Relaxed structures from a DFT study of atomic C adsorbed on Al/Ni-terminated NiAl(110)

They can include metastable forms and reference structures, such as a clean host or a free molecule. Learned potentials proposed many of the starting structures, and made any amorphous part.

A slab (Al32CNi32), relaxed in rev-vdW-DF2 with the first 32 atoms held:
65
Lattice="9.9787 0 0 -3.3262 9.408 0 0 0 20" pbc="T T F"
Ni 0 0 6
Al 2.495 0 6
Ni 4.989 0 6
Al 7.484 0 6
Al -0.832 2.352 6
Ni 1.663 2.352 6
Al 4.158 2.352 6
Ni 6.652 2.352 6
Ni -1.663 4.704 6
Al 0.832 4.704 6
Ni 3.326 4.704 6
Al 5.821 4.704 6
Al -2.495 7.056 6
Ni 0 7.056 6
Al 2.495 7.056 6
Ni 4.989 7.056 6
Al 0.832 1.176 8.037
Ni 3.326 1.176 8.037
Al 5.821 1.176 8.037
Ni 8.316 1.176 8.037
Ni 0 3.528 8.037
Al 2.495 3.528 8.037
Ni 4.989 3.528 8.037
Al 7.484 3.528 8.037
Al -0.832 5.88 8.037
Ni 1.663 5.88 8.037
Al 4.158 5.88 8.037
Ni 6.653 5.88 8.037
Ni -1.663 8.232 8.037
Al 0.832 8.232 8.037
Ni 3.326 8.232 8.037
Al 5.821 8.232 8.037
Al 7.464 0.013 10.037
Ni 9.953 0.01 10.023
Ni -1.639 4.693 10.022
Al 0.851 4.69 10.037
Al 5.84 4.732 10.034
Ni 0.018 7.035 10.022
Al -2.495 7.055 10.042
Ni 4.971 7.076 10.022
Al -0.852 9.379 10.033
Ni 4.98 0.014 10.059
Ni 1.68 2.349 10.059
Al -0.832 2.352 10.058
Ni 6.636 2.355 10.058
Ni 3.335 4.69 10.059
Al 2.494 7.056 10.058
Al 4.158 2.352 10.164
Ni 8.263 1.173 11.977
Ni 0.05 3.529 11.976
Ni 1.678 5.83 11.977
Ni 6.684 5.925 11.982
Ni -1.697 8.185 11.981
Ni 3.31 8.279 11.976
Ni 3.128 0.896 12.11
Ni 5.185 3.805 12.109
Al 0.733 1.143 12.175
Al 5.804 1.187 12.221
Al 2.512 3.517 12.221
Al 7.582 3.561 12.174
Al -0.817 5.87 12.182
Al 4.156 5.984 12.175
Al 0.834 8.127 12.175
Al 5.806 8.242 12.182
C 4.157 2.351 12.519

A slab (Al32CNi32), relaxed in rev-vdW-DF2 with the first 32 atoms held:
65
Lattice="9.9787 0 0 -3.3262 9.408 0 0 0 20" pbc="T T F"
Ni 0 0 6
Al 2.495 0 6
Ni 4.989 0 6
Al 7.484 0 6
Al -0.832 2.352 6
Ni 1.663 2.352 6
Al 4.158 2.352 6
Ni 6.652 2.352 6
Ni -1.663 4.704 6
Al 0.832 4.704 6
Ni 3.326 4.704 6
Al 5.821 4.704 6
Al -2.495 7.056 6
Ni 0 7.056 6
Al 2.495 7.056 6
Ni 4.989 7.056 6
Al 0.832 1.176 8.037
Ni 3.326 1.176 8.037
Al 5.821 1.176 8.037
Ni 8.316 1.176 8.037
Ni 0 3.528 8.037
Al 2.495 3.528 8.037
Ni 4.989 3.528 8.037
Al 7.484 3.528 8.037
Al -0.832 5.88 8.037
Ni 1.663 5.88 8.037
Al 4.158 5.88 8.037
Ni 6.653 5.88 8.037
Ni -1.663 8.232 8.037
Al 0.832 8.232 8.037
Ni 3.326 8.232 8.037
Al 5.821 8.232 8.037
Ni 4.989 0 10.038
Ni 1.709 2.418 10.034
Al 4.199 2.367 10.026
Ni -1.663 4.704 10.038
Al 0.831 4.748 10.026
Ni 3.326 4.704 10.014
Al 5.821 4.66 10.026
Al 2.453 7.042 10.026
Ni 4.943 6.99 10.034
Ni 0 0.001 10.135
Al 2.493 0.051 10.083
Ni 6.708 2.313 10.056
Al -0.783 2.368 10.084
Al 7.435 7.04 10.083
Ni -0.056 7.096 10.056
Al 4.159 9.357 10.083
Ni 8.408 1.108 11.985
Ni 3.463 1.286 11.965
Ni 5.043 3.49 11.978
Ni 0.057 3.696 11.966
Ni 6.595 5.714 11.965
Ni 1.609 5.918 11.978
Ni 3.189 8.123 11.966
Ni -1.758 8.299 11.984
Al 5.898 1.138 12.163
Al 7.546 3.467 12.163
Al 2.566 3.629 12.197
Al 4.086 5.78 12.196
Al -0.894 5.942 12.164
Al 0.753 8.271 12.163
C -0.001 0 12.314
Al 1.081 1.533 12.284
Al 5.57 7.875 12.284
